Relaxed structures from a DFT study of N on O's site at the threading screw (c-type) dislocation in ZnO (P63mc)

They can include metastable forms and reference structures, such as a clean host or a free molecule. Learned potentials proposed many of the starting structures, and made any amorphous part.

Carriers that the clean core traps (336 O and 336 Zn atoms, charge +2, net moment 1.8 μB), relaxed in r2SCAN:
672
Lattice="17.7143 -19.567 2.6031 20.9673 19.567 -2.603 0 0 10.4225" pbc="T T T"
O 27.647 12.125 -1.489
O 18.046 12.107 -1.398
O 16.451 14.875 -1.388
O 21.231 12.128 -1.267
O 24.444 12.13 -1.298
O 19.613 14.963 -1.16
Zn 14.757 10.24 -1.064
O 22.834 14.954 -1.103
Zn 16.398 7.48 -0.854
Zn 27.696 10.243 -0.912
Zn 16.379 12.987 -0.855
Zn 26.089 7.434 -0.777
Zn 18.006 10.238 -0.792
O 21.212 17.767 -0.838
Zn 19.615 7.438 -0.669
Zn 21.229 10.247 -0.678
Zn 24.464 10.246 -0.717
Zn 26.085 13.044 -0.704
Zn 17.996 4.652 -0.578
Zn 22.855 7.443 -0.643
Zn 22.843 13.046 -0.597
Zn 19.606 13.056 -0.648
Zn 24.495 4.639 -0.534
Zn 21.239 4.653 -0.479
Zn 17.963 15.849 -0.549
Zn 21.215 15.84 -0.405
Zn 19.632 1.879 -0.232
Zn 22.878 1.873 -0.223
O 5.12 4.651 -0.108
O 32.289 1.889 0.012
Zn 24.445 -0.893 0.131
Zn 1.861 0.903 0.095
Zn 5.104 0.893 0.098
Zn 37.285 0.897 0.138
O 8.3 4.77 0.092
Zn 14.609 -0.887 0.197
Zn 8.305 0.848 0.201
O 9.766 2.127 0.183
O 34.026 4.656 0.229
Zn 27.644 -0.847 0.259
Zn 33.944 0.89 0.253
O 9.991 7.454 0.424
Zn 16.351 -3.662 0.525
Zn 6.719 3.667 0.505
O 11.457 -4.639 0.626
Zn 26.054 -3.667 0.557
O 11.643 4.642 0.613
O 11.597 10.255 0.569
O 30.976 -4.646 0.696
O 30.804 4.648 0.712
Zn 30.867 -1.547 0.83
Zn 11.536 1.543 0.764
O 13.215 7.462 0.791
Zn 27.605 -6.578 0.949
Zn 13.133 -3.589 0.868
Zn 32.479 3.591 0.941
Zn 9.823 3.924 0.936
Zn 8.277 6.577 0.861
O 29.24 7.449 0.92
O 14.811 10.273 0.917
Zn 29.155 -3.929 1.008
O 8.278 -4.611 1.097
O 13.439 1.995 1.095
O 14.834 4.693 1.142
O 16.427 7.468 1.125
O 27.629 10.247 1.066
O 16.398 13.11 1.119
Zn 11.564 -6.497 1.247
O 32.771 -1.994 1.162
O 9.953 -1.715 1.211
O 27.627 4.616 1.173
Zn 11.539 6.526 1.224
O 26.029 7.439 1.2
O 18.02 10.283 1.185
Zn 30.868 -6.523 1.328
O 29.296 1.72 1.281
O 19.614 7.439 1.31
O 22.827 7.443 1.337
O 21.22 10.272 1.301
O 24.427 10.273 1.261
O 19.612 13.107 1.33
O 26.034 13.093 1.277
Zn 9.948 -9.32 1.384
O 5.094 -4.613 1.405
O 17.996 4.609 1.402
O 24.442 4.615 1.449
Zn 30.916 6.498 1.355
Zn 13.141 9.336 1.388
O 22.821 13.091 1.381
O 17.985 15.927 1.429
Zn 9.97 -3.695 1.518
O 21.217 4.616 1.502
Zn 29.299 9.315 1.54
Zn 8.345 -6.512 1.617
O 6.705 -1.809 1.585
O 26.051 1.812 1.635
Zn 29.318 3.699 1.595
Zn 14.737 12.136 1.55
O 21.206 15.899 1.573
Zn 32.483 -3.829 1.741
O 3.487 -1.806 1.74
O 35.687 -1.765 1.717
O 16.354 1.769 1.669
O 19.593 1.804 1.749
Zn 13.148 3.832 1.665
Zn 27.692 6.512 1.712
Zn 14.758 6.586 1.658
Zn 16.369 9.348 1.705
O 22.835 1.808 1.759
Zn 26.06 9.31 1.802
Zn 17.971 12.144 1.833
Zn 27.66 12.083 1.75
Zn 16.309 14.962 1.807
Zn 17.977 6.519 1.904
Zn 19.597 9.324 1.889
Zn 22.832 9.325 1.926
Zn 24.446 12.124 1.933
Zn 6.75 -3.742 2.007
Zn 16.34 3.724 2
Zn 21.217 6.524 2.008
Zn 24.455 6.522 1.954
Zn 21.204 12.128 1.963
O 17.929 -0.993 2.088
O 21.205 -0.982 2.079
O 24.469 -0.985 2.119
O 1.86 0.984 2.078
O 5.128 0.986 2.086
O 37.267 0.998 2.121
Zn 26.093 3.744 2.065
Zn 19.563 14.935 2.074
Zn 22.82 14.915 2.126
Zn 3.498 -3.733 2.171
O 14.567 -1.044 2.229
O 8.354 1.01 2.202
Zn 19.59 3.733 2.179
Zn 22.839 3.734 2.194
O 27.691 -1.007 2.258
Zn 8.253 -0.928 2.287
Zn 11.053 -0.646 2.27
Zn 30.396 0.648 2.336
Zn 27.596 0.932 2.346
Zn 14.638 0.961 2.296
O 33.906 1.048 2.285
O 19.578 -14.916 2.437
O 19.579 -3.754 2.367
O 22.834 -3.753 2.39
Zn 5.112 -0.956 2.443
Zn 33.974 -0.957 2.357
Zn 21.18 17.698 2.384
O 16.309 -14.919 2.529
O 16.325 -3.752 2.504
O 26.086 -3.755 2.548
Zn 1.872 -0.947 2.488
Zn 37.305 -0.941 2.491
Zn 17.966 0.946 2.458
Zn 21.213 0.949 2.489
Zn 24.453 0.956 2.477
O 6.749 3.756 2.496
O 17.957 -12.134 2.629
O 21.205 -12.122 2.601
O 19.585 -9.328 2.638
O 17.966 -6.53 2.61
O 21.205 -6.53 2.556
O 24.423 -12.084 2.724
O 22.819 -9.311 2.673
O 24.456 -6.536 2.659
O 11.538 1.117 2.7
O 14.714 -12.115 2.818
O 16.35 -9.339 2.755
O 14.725 -6.57 2.819
Zn 19.573 -1.831 2.8
Zn 22.826 -1.829 2.822
O 30.867 -1.118 2.763
Zn 3.49 1.828 2.804
O 8.348 6.565 2.838
O 26.072 -9.339 2.865
O 27.678 -6.563 2.926
O 13.081 -3.792 2.856
Zn 16.3 -1.808 2.858
Zn 6.711 1.827 2.917
Zn 35.643 1.81 2.906
O 9.949 3.847 2.887
O 32.428 3.795 2.93
Zn 17.961 -15.882 3.011
Zn 21.198 -15.887 2.993
O 13.101 -9.318 3.019
O 29.279 -3.848 2.959
Zn 26.046 -1.825 2.964
O 9.99 9.316 3.022
O 11.468 -12.113 3.129
Zn 17.977 -4.625 3.122
Zn 21.201 -4.626 3.064
Zn 5.095 4.632 3.113
Zn 14.728 -15.903 3.182
Zn 19.589 -13.086 3.182
Zn 22.805 -13.085 3.232
Zn 19.596 -7.447 3.228
O 11.49 -6.505 3.228
Zn 24.427 -4.629 3.153
Zn 9.814 1.92 3.229
O 11.601 6.494 3.206
Zn 16.362 -13.09 3.286
Zn 17.99 -10.279 3.3
Zn 21.2 -10.265 3.264
Zn 22.807 -7.431 3.258
O 30.926 -6.495 3.31
Zn 14.778 -4.674 3.322
Zn 29.145 -1.92 3.292
O 30.846 6.51 3.336
Zn 24.398 -10.236 3.389
O 9.881 -9.309 3.363
Zn 16.394 -7.463 3.351
Zn 26.008 -7.462 3.449
Zn 13.199 -1.932 3.417
Zn 8.25 4.682 3.399
Zn 34.128 4.672 3.395
O 13.207 9.291 3.367
Zn 13.142 -13.072 3.537
Zn 14.768 -10.26 3.487
Zn 27.578 -4.677 3.47
O 9.77 -3.832 3.489
Zn 32.544 1.934 3.484
O 29.244 9.317 3.52
O 14.816 12.109 3.527
Zn 27.642 -10.242 3.647
Zn 13.166 -7.452 3.649
O 8.248 -6.544 3.597
O 13.141 3.586 3.632
O 29.125 3.833 3.567
O 14.79 6.457 3.632
Zn 9.924 7.448 3.642
O 32.467 -3.583 3.707
O 27.607 6.549 3.693
O 16.411 9.286 3.682
O 27.628 12.112 3.729
Zn 11.551 -10.263 3.796
Zn 29.247 -7.435 3.757
Zn 11.546 -4.625 3.824
O 26.02 9.324 3.781
Zn 11.541 10.257 3.804
O 18.021 12.117 3.809
O 16.428 14.948 3.78
Zn 30.804 -4.637 3.948
Zn 11.475 4.643 3.866
Zn 30.899 4.625 3.911
O 18.003 6.463 3.882
O 24.424 6.477 3.936
O 19.62 9.292 3.867
O 22.827 9.304 3.906
O 21.224 12.127 3.943
O 24.435 12.145 3.912
Zn 9.947 -7.455 4.014
O 6.676 -3.646 3.997
O 11.352 -1.366 3.985
O 16.374 3.644 3.978
O 21.218 6.479 3.987
Zn 13.125 7.441 4.038
O 30.704 1.354 4.056
O 26.03 3.647 4.055
Zn 29.304 7.45 4.135
Zn 14.752 10.243 4.149
O 19.611 14.951 4.057
O 22.836 14.958 4.107
O 3.459 -3.671 4.151
O 19.595 3.673 4.157
O 22.815 3.671 4.173
O 8.183 -0.796 4.267
O 14.614 0.84 4.296
O 27.534 0.794 4.327
Zn 14.693 4.611 4.337
Zn 27.683 10.232 4.307
Zn 16.362 13.052 4.32
Zn 8.268 -4.762 4.375
Zn 9.561 -2.142 4.362
Zn 32.106 -1.725 4.422
O 5.054 -0.876 4.422
O 33.94 -0.832 4.357
O 17.94 0.888 4.435
Zn 12.78 1.731 4.354
Zn 28.912 2.138 4.428
Zn 16.354 7.433 4.353
Zn 26.043 7.479 4.441
Zn 17.98 10.241 4.408
O 21.219 17.762 4.366
O 1.839 -0.888 4.467
O 37.268 -0.882 4.468
O 21.191 0.89 4.468
O 24.406 0.875 4.456
Zn 27.62 4.758 4.451
Zn 19.588 7.439 4.537
Zn 21.213 10.246 4.532
Zn 24.444 10.265 4.495
Zn 26.077 13.056 4.508
Zn 5.095 -4.652 4.63
Zn 17.945 4.638 4.635
Zn 22.829 7.45 4.57
Zn 19.594 13.043 4.561
Zn 22.832 13.051 4.614
Zn 21.203 4.655 4.731
Zn 24.443 4.652 4.676
Zn 17.961 15.826 4.672
O 16.353 -1.873 4.846
O 19.602 -1.875 4.782
O 22.867 -1.878 4.804
Zn 35.582 -1.848 4.849
O 3.518 1.875 4.786
Zn 16.25 1.855 4.801
Zn 21.214 15.836 4.8
Zn 6.668 -1.872 4.904
O 26.162 -1.867 4.949
O 6.816 1.862 4.902
O 35.687 1.882 4.894
O 17.955 -15.808 4.991
O 21.21 -15.815 4.974
O 21.227 -4.649 5.045
Zn 3.459 -1.877 4.977
Zn 19.56 1.874 4.97
Zn 22.806 1.877 4.996
Zn 26.015 1.871 4.956
O 17.971 -4.647 5.102
O 24.496 -4.648 5.137
O 5.152 4.642 5.096
O 14.701 -15.812 5.161
O 19.595 -13.035 5.16
O 22.835 -13.03 5.213
O 21.219 -10.236 5.244
O 19.6 -7.443 5.207
O 22.848 -7.432 5.238
O 29.484 -1.891 5.22
O 10.142 1.882 5.157
O 16.344 -13.035 5.266
O 17.985 -10.256 5.278
O 16.383 -7.481 5.328
O 14.791 -4.766 5.302
Zn 17.987 -0.89 5.31
Zn 21.23 -0.901 5.307
Zn 24.487 -0.896 5.349
Zn 1.885 0.903 5.306
Zn 5.144 0.894 5.315
Zn 37.326 0.896 5.343
Zn 17.95 -17.732 5.421
O 24.454 -10.226 5.366
O 26.091 -7.452 5.425
O 27.746 -4.658 5.439
O 13.327 -2.122 5.395
Zn 14.786 -0.844 5.412
Zn 8.487 0.888 5.405
O 8.408 4.649 5.368
O 34.134 4.782 5.376
O 13.108 -12.996 5.513
O 14.732 -10.227 5.465
Zn 27.829 -0.891 5.465
Zn 34.125 0.852 5.472
O 32.67 2.139 5.461
O 13.101 -7.449 5.632
Zn 19.607 -3.677 5.601
Zn 22.844 -3.683 5.618
O 10.005 7.442 5.622
Zn 19.588 -14.939 5.668
O 29.338 -7.459 5.737
Zn 16.372 -3.664 5.715
Zn 6.74 3.662 5.736
Zn 16.359 -14.943 5.767
Zn 21.202 -12.117 5.833
O 11.493 -10.249 5.778
Zn 17.999 -6.48 5.836
Zn 21.214 -6.479 5.79
O 11.449 -4.635 5.822
Zn 26.077 -3.665 5.79
O 11.633 4.641 5.839
O 11.599 10.244 5.783
Zn 17.991 -12.136 5.863
Zn 19.601 -9.301 5.87
Zn 22.811 -9.285 5.911
Zn 24.443 -6.476 5.895
O 30.968 -4.651 5.921
O 30.795 4.653 5.909
Zn 14.781 -12.11 6.038
Zn 24.397 -12.096 5.971
Zn 16.403 -9.331 5.989
O 9.877 -7.452 5.997
Zn 11.557 -1.54 5.976
Zn 30.906 1.55 6.045
O 13.203 7.439 6.014
Zn 26.038 -9.307 6.097
Zn 14.814 -6.576 6.069
Zn 27.663 -6.497 6.146
Zn 13.268 -3.921 6.146
Zn 9.957 3.588 6.078
Zn 8.332 6.493 6.057
O 29.23 7.478 6.118
O 14.81 10.247 6.127
Zn 13.164 -9.322 6.248
Zn 29.293 -3.592 6.15
Zn 32.615 3.934 6.222
O 9.654 -1.987 6.306
O 14.812 4.61 6.31
O 16.412 7.435 6.329
O 27.643 10.29 6.287
O 16.449 13.016 6.3
Zn 11.558 -12.124 6.37
Zn 11.553 -6.521 6.431
O 8.256 -4.685 6.351
O 13.136 1.717 6.425
O 29.002 1.996 6.373
O 27.606 4.699 6.427
O 26.018 7.476 6.42
O 18.03 10.236 6.386
O 32.47 -1.72 6.491
Zn 11.524 6.497 6.46
Zn 30.903 6.531 6.541
O 19.62 7.426 6.517
O 22.831 7.442 6.549
O 21.228 10.265 6.512
O 24.43 10.287 6.474
O 19.629 13.089 6.542
O 26.052 13.11 6.488
Zn 9.951 -9.326 6.592
Zn 30.856 -6.501 6.566
O 5.093 -4.601 6.611
O 17.997 4.612 6.618
Zn 13.141 9.315 6.597
O 22.836 13.094 6.593
Zn 13.119 3.696 6.731
O 21.226 4.612 6.712
O 24.446 4.611 6.656
Zn 14.754 12.113 6.742
O 18.026 15.92 6.662
Zn 32.453 -3.698 6.804
O 35.716 -1.81 6.845
O 16.385 1.811 6.797
Zn 14.745 6.51 6.831
Zn 29.307 9.34 6.753
O 21.24 15.898 6.78
Zn 8.333 -6.579 6.865
Zn 9.941 -3.827 6.874
O 6.736 -1.764 6.878
O 26.085 1.769 6.929
Zn 16.368 9.316 6.905
O 3.495 -1.799 6.959
O 19.604 1.808 6.953
O 22.846 1.802 6.978
Zn 29.289 3.833 6.952
Zn 27.683 6.588 6.96
Zn 26.071 9.35 7.022
Zn 18.013 12.082 7.046
Zn 17.977 6.521 7.113
Zn 19.613 9.305 7.101
Zn 22.844 9.323 7.138
Zn 24.467 12.139 7.145
Zn 16.439 14.807 7.058
Zn 6.75 -3.719 7.209
Zn 16.34 3.743 7.221
Zn 21.224 6.518 7.22
Zn 24.46 6.519 7.167
Zn 21.228 12.12 7.176
O 17.964 -0.983 7.299
O 21.231 -0.981 7.29
O 24.505 -0.996 7.332
O 1.883 0.984 7.29
O 5.16 0.998 7.299
O 37.3 0.987 7.331
Zn 26.096 3.724 7.267
Zn 19.614 14.915 7.282
Zn 22.854 14.917 7.338
O 17.968 -17.686 7.403
Zn 3.498 -3.728 7.388
O 14.736 -1.008 7.413
O 8.525 1.05 7.438
Zn 19.595 3.734 7.385
Zn 22.847 3.73 7.411
Zn 8.45 -0.956 7.505
O 27.866 -1.048 7.495
Zn 31.371 -0.649 7.548
Zn 12.035 0.648 7.482
Zn 14.837 0.93 7.499
O 34.076 1.007 7.471
O 19.599 -14.917 7.649
O 22.852 -3.759 7.598
O 19.599 -3.749 7.581
Zn 34.167 -0.933 7.554
Zn 27.797 0.96 7.566
Zn 21.25 17.692 7.603
O 16.34 -14.911 7.748
O 16.343 -3.752 7.706
Zn 37.315 -0.954 7.687
Zn 1.875 -0.947 7.699
Zn 5.123 -0.943 7.667
Zn 21.22 0.949 7.701
Zn 24.468 0.944 7.703
Zn 17.979 0.958 7.655
O 6.764 3.755 7.715
O 17.976 -12.129 7.842
O 21.225 -12.128 7.813
O 19.598 -9.329 7.85
O 17.979 -6.53 7.818
O 21.218 -6.535 7.768
O 26.104 -3.756 7.768
O 24.465 -12.128 7.946
O 22.838 -9.326 7.888
O 24.465 -6.535 7.873
O 11.552 -1.114 7.915
O 14.756 -12.069 8.017
O 16.369 -9.323 7.967
O 14.747 -6.558 8.046
Zn 19.602 -1.827 8.016
Zn 22.855 -1.834 8.028
O 30.899 1.116 7.979
Zn 3.515 1.833 8.011
O 8.362 6.569 8.032
O 26.079 -9.346 8.073
O 27.698 -6.574 8.12
O 13.143 -3.842 8.097
O 29.344 -3.797 8.14
Zn 16.38 -1.824 8.128
Zn 26.128 -1.809 8.116
Zn 6.79 1.81 8.068
O 10.01 3.793 8.068
Zn 17.983 -15.884 8.224
Zn 21.22 -15.887 8.203
O 13.107 -9.305 8.229
Zn 35.722 1.826 8.176
O 32.49 3.849 8.173
O 9.984 9.312 8.234
Zn 17.999 -4.627 8.323
Zn 21.22 -4.63 8.275
Zn 5.109 4.622 8.334
Zn 14.748 -15.897 8.373
Zn 19.605 -13.087 8.394
Zn 22.823 -13.095 8.447
O 11.482 -12.096 8.354
Zn 19.607 -7.448 8.439
O 11.491 -6.487 8.414
Zn 24.446 -4.626 8.374
Zn 13.275 -1.917 8.443
O 11.599 6.505 8.442
Zn 16.377 -13.081 8.493
Zn 18.002 -10.276 8.515
Zn 21.212 -10.27 8.476
Zn 22.821 -7.442 8.468
O 30.926 -6.512 8.546
Zn 32.622 1.921 8.505
Zn 8.311 4.672 8.534
O 30.845 6.499 8.523
Zn 24.42 -10.267 8.593
O 9.885 -9.281 8.573
Zn 16.415 -7.457 8.578
Zn 26.025 -7.463 8.645
Zn 14.842 -4.678 8.609
Zn 27.644 -4.674 8.604
Zn 9.89 1.933 8.629
O 13.208 9.305 8.577
Zn 14.785 -10.226 8.703
Zn 29.223 -1.936 8.694
O 13.321 3.834 8.702
Zn 34.191 4.681 8.682
O 29.249 9.302 8.732
O 14.828 12.102 8.725
Zn 13.197 -12.984 8.766
Zn 13.168 -7.438 8.85
O 8.3 -6.451 8.84
O 32.648 -3.835 8.775
O 9.949 -3.581 8.842
O 14.841 6.544 8.812
Zn 27.643 -10.26 8.855
O 29.301 3.587 8.919
O 27.659 6.462 8.934
Zn 9.921 7.446 8.863
O 16.431 9.318 8.886
Zn 11.553 -10.238 9.011
Zn 29.248 -7.447 8.977
Zn 11.543 4.624 9.037
O 26.044 9.296 8.998
Zn 11.536 10.247 9.012
Zn 11.615 -4.638 9.076
Zn 30.874 -4.625 9.12
O 18.024 6.474 9.095
O 24.447 6.467 9.145
O 19.637 9.288 9.081
O 22.839 9.299 9.117
Zn 9.966 -7.432 9.246
O 6.716 -3.639 9.187
O 11.739 1.367 9.199
O 16.414 3.647 9.211
O 26.071 3.644 9.245
Zn 30.965 4.642 9.161
O 21.239 6.476 9.199
Zn 13.141 7.451 9.23
O 31.068 -1.362 9.266
O 3.493 -3.669 9.366
O 19.632 3.672 9.365
O 22.852 3.671 9.389
Zn 29.32 7.439 9.366
Zn 8.396 -4.606 9.546
O 8.472 -0.834 9.506
O 34.236 -0.795 9.535
O 14.909 0.796 9.479
Zn 6.736 -7.424 9.56
Zn 32.862 -2.142 9.641
Zn 10.301 -1.729 9.565
O 5.149 -0.884 9.645
O 27.824 0.834 9.566
O 18.036 0.878 9.635
Zn 29.653 1.732 9.635
Zn 13.531 2.143 9.574
Zn 27.747 4.612 9.623
Zn 14.821 4.761 9.589
O 1.897 -0.887 9.678
O 37.363 -0.873 9.667
O 21.251 0.89 9.68
O 24.502 0.884 9.68
Zn 5.145 -4.633 9.844
Zn 6.839 -1.852 10.01
O 19.573 -1.873 9.998
O 22.836 -1.88 10.011
O 3.489 1.878 9.994
O 16.277 -1.86 10.113
O 26.083 -1.88 10.104
O 6.739 1.878 10.057
Zn 16.422 1.873 10.118
Zn 26.187 1.853 10.061
O 17.967 -15.811 10.205
O 21.221 -15.811 10.183
Zn 3.53 -1.871 10.18
Zn 35.756 -1.869 10.166
O 35.609 1.865 10.161
O 17.94 -4.641 10.306
O 21.205 -4.649 10.256
O 14.716 -15.811 10.364
O 19.591 -13.031 10.373
O 22.831 -13.04 10.425
O 19.58 -7.437 10.419
O 22.828 -7.438 10.447
O 24.463 -4.655 10.355
O 12.956 -1.882 10.37
O 16.345 -13.026 10.474
O 17.968 -10.239 10.493
O 21.208 -10.238 10.455
Zn 17.948 -0.892 10.527
Zn 21.206 -0.901 10.518
Zn 17.976 -17.735 10.636
O 24.437 -10.243 10.569
O 26.048 -7.495 10.624
O 16.34 -7.437 10.553
O 27.636 -4.778 10.585
O 14.684 -4.648 10.578
O 13.125 -13 10.742
O 14.727 -10.219 10.681
O 29.1 -2.135 10.671
O 13.085 -7.441 10.83
Zn 19.585 -3.679 10.81
Zn 22.821 -3.682 10.831
Zn 19.599 -14.935 10.879
Zn 16.375 -14.933 10.968
Zn 21.203 -12.119 11.044
O 11.491 -10.246 10.989
O 29.321 -7.461 10.96
Zn 21.2 -6.48 11
Zn 17.99 -12.123 11.073
Zn 19.594 -9.297 11.082
Zn 22.804 -9.291 11.117
Zn 17.983 -6.472 11.055
Zn 24.425 -6.484 11.099
Zn 24.403 -12.116 11.169
Zn 16.387 -9.298 11.202
O 9.886 -7.442 11.223
Zn 14.793 -12.095 11.264
Zn 26.017 -9.338 11.308
Zn 14.758 -6.494 11.267
Zn 13.159 -9.305 11.462
Zn 11.555 -12.123 11.571
O 17.938 -17.688 12.619
